Relaxed point defects in TiV2Tc3 (P4/mmm)

Each is one defect in a periodic cell, named by the atoms that it adds and removes. Nearby atoms may have rearranged, and its site needn't be the most stable one. Unless it was free, the lattice is the bulk crystal's, which may come from another functional.

One Ti vacancy (Tc30Ti9V20), relaxed in r2SCAN:
59
Lattice="3.0299 9.0897 0 9.0897 -3.0299 0 3.0299 3.0299 -9.1296" pbc="T T T"
Tc 12.101 0.024 -9.104
Ti 9.109 3.007 -9.098
Ti 12.083 3.003 -9.094
Ti 6.061 9.081 -9.128
Ti 12.152 9.123 -9.092
Tc 4.49 4.528 -7.567
Tc 13.664 7.63 -7.563
Tc 7.572 10.617 -7.551
Tc 7.585 1.514 -7.528
Tc 7.56 4.545 -7.539
Tc 10.599 4.53 -7.528
Tc 4.537 7.58 -7.537
Tc 7.581 7.585 -7.539
Tc 10.627 7.574 -7.537
V 9.105 0.01 -6.077
V 6.059 3.031 -6.073
V 9.11 3.007 -6.092
V 12.114 3.021 -6.08
V 3.016 3.051 -6.085
V 6.075 6.069 -6.08
V 9.091 6.06 -6.072
V 12.116 6.056 -6.072
V 6.064 9.091 -6.073
V 9.09 9.084 -6.072
Tc 4.54 1.523 -4.577
Tc 7.572 1.52 -4.563
Tc 10.607 1.518 -4.608
Tc 4.55 4.547 -4.582
Tc 7.581 4.543 -4.568
Tc 10.604 4.55 -4.558
Tc 4.541 7.571 -4.552
Tc 7.573 7.575 -4.566
Tc 10.608 7.584 -4.562
Tc 4.547 10.605 -4.574
V 6.058 0.008 -3.051
V 3.039 3.039 -3.052
V 6.06 3.029 -3.059
V 6.073 6.051 -3.056
V 12.123 6.055 -3.075
V 9.092 -0.001 -3.043
V 9.078 3.024 -3.048
V 9.091 6.05 -3.046
V 3.032 6.072 -3.043
V 6.056 9.099 -3.047
Tc 7.6 -1.538 -1.588
Tc 1.507 1.513 -1.584
Tc 4.537 1.519 -1.594
Tc 7.57 1.494 -1.583
Tc 10.598 1.516 -1.602
Tc 7.588 4.542 -1.591
Tc 4.548 4.561 -1.596
Tc 10.613 4.553 -1.578
Tc 4.52 7.605 -1.561
Tc 7.583 7.576 -1.583
Ti 3.045 0.005 -0.003
Ti 3.02 3.038 -0.006
Ti 6.057 3.028 -0.001
Ti 9.087 3.031 -0.005
Ti 6.068 6.061 0

One V vacancy (Tc30Ti10V19), relaxed in r2SCAN:
59
Lattice="3.0299 9.0897 0 9.0897 -3.0299 0 3.0299 3.0299 -9.1296" pbc="T T T"
Ti 6.053 3.033 -9.121
Ti 9.083 3.034 -9.125
Ti 6.061 6.063 -9.128
Ti 12.114 9.083 -9.124
Tc 7.569 1.517 -7.529
Tc 10.601 1.515 -7.481
Tc 7.575 4.545 -7.529
Tc 10.602 4.537 -7.532
Tc 4.55 4.558 -7.542
Tc 4.538 7.574 -7.536
Tc 7.572 7.585 -7.535
Tc 10.604 7.576 -7.53
Tc 13.619 7.566 -7.54
Tc 7.554 10.619 -7.516
V 9.077 0.009 -6.052
V 6.075 3.032 -6.072
V 9.104 3.016 -6.054
V 12.108 3.033 -6.055
V 6.065 6.06 -6.077
V 9.088 6.063 -6.074
V 12.112 6.061 -6.082
V 6.052 9.068 -6.069
V 9.076 9.089 -6.073
Tc 2.993 3.062 -6.033
Tc 10.603 -1.492 -4.559
Tc 7.589 1.511 -4.561
Tc 4.519 4.548 -4.562
Tc 7.566 4.541 -4.559
Tc 10.599 4.525 -4.562
Tc 4.537 7.577 -4.561
Tc 7.574 7.575 -4.559
Tc 10.611 7.569 -4.556
Tc 4.558 1.505 -4.547
V 9.102 0.012 -3.066
V 3.018 3.039 -3.051
V 9.106 3.01 -3.076
V 3.016 6.045 -3.068
V 6.056 -0.004 -3.042
V 6.062 3.026 -3.039
V 6.066 6.06 -3.047
V 9.088 6.058 -3.044
V 12.113 6.054 -3.04
V 6.058 9.083 -3.039
Tc 7.574 -1.511 -1.58
Tc 1.511 1.515 -1.594
Tc 4.538 1.517 -1.587
Tc 7.574 1.513 -1.594
Tc 10.604 1.513 -1.639
Tc 4.544 4.543 -1.601
Tc 7.578 4.539 -1.592
Tc 10.6 4.542 -1.592
Tc 4.536 7.569 -1.583
Tc 7.571 7.573 -1.585
Ti 9.088 0.002 0.001
Ti 6.059 3.027 0.001
Ti 9.082 3.026 -0.004
Ti 3.027 6.065 0
Ti 6.063 6.055 -0.003
Ti 12.114 6.06 -0.007

One Tc vacancy (Tc29Ti10V20), relaxed in r2SCAN:
59
Lattice="3.0299 9.0897 0 9.0897 -3.0299 0 3.0299 3.0299 -9.1296" pbc="T T T"
Ti 12.148 2.998 -9.098
Ti 3.062 3.059 -9.099
Ti 6.031 3.06 -9.099
Ti 6.027 6.029 -9.097
Tc 7.573 1.524 -7.543
Tc 10.617 1.513 -7.529
Tc 7.563 4.547 -7.529
Tc 10.607 4.536 -7.543
Tc 4.544 7.562 -7.529
Tc 7.567 7.573 -7.545
Tc 10.605 7.575 -7.54
Tc 13.643 7.577 -7.545
Tc 7.577 10.617 -7.529
V 9.086 0 -6.077
V 6.044 3.045 -6.088
V 9.091 3.031 -6.072
V 12.139 3.013 -6.088
V 3.05 3.051 -6.089
V 6.043 6.039 -6.088
V 9.094 6.062 -6.077
V 12.118 6.064 -6.078
V 6.061 9.089 -6.074
V 9.091 9.085 -6.077
Tc 10.61 -1.509 -4.583
Tc 4.546 1.515 -4.565
Tc 7.567 1.521 -4.571
Tc 10.604 1.516 -4.565
Tc 4.545 4.545 -4.604
Tc 7.575 4.545 -4.566
Tc 10.61 4.54 -4.571
Tc 4.545 7.574 -4.566
Tc 7.571 7.567 -4.572
Tc 10.604 7.574 -4.567
V 6.058 0.003 -3.052
V 9.089 0.005 -3.055
V 3.031 3.029 -3.051
V 9.09 3.03 -3.055
V 9.086 6.059 -3.053
V 12.116 6.052 -3.055
V 6.063 9.086 -3.058
V 6.063 3.026 -3.049
V 3.025 6.062 -3.048
V 6.061 6.064 -3.049
Tc 7.584 -1.517 -1.583
Tc 1.515 1.516 -1.635
Tc 4.535 1.516 -1.583
Tc 7.575 1.51 -1.594
Tc 10.603 1.504 -1.583
Tc 4.539 4.542 -1.603
Tc 7.575 4.544 -1.592
Tc 10.611 4.545 -1.594
Tc 4.546 7.584 -1.583
Tc 7.572 7.577 -1.594
Ti 6.06 0 -0.006
Ti 6.052 3.032 -0.004
Ti 9.088 3.023 -0.004
Ti 3.031 6.059 -0.007
Ti 6.062 6.065 -0.002
Ti 9.097 6.057 -0.003
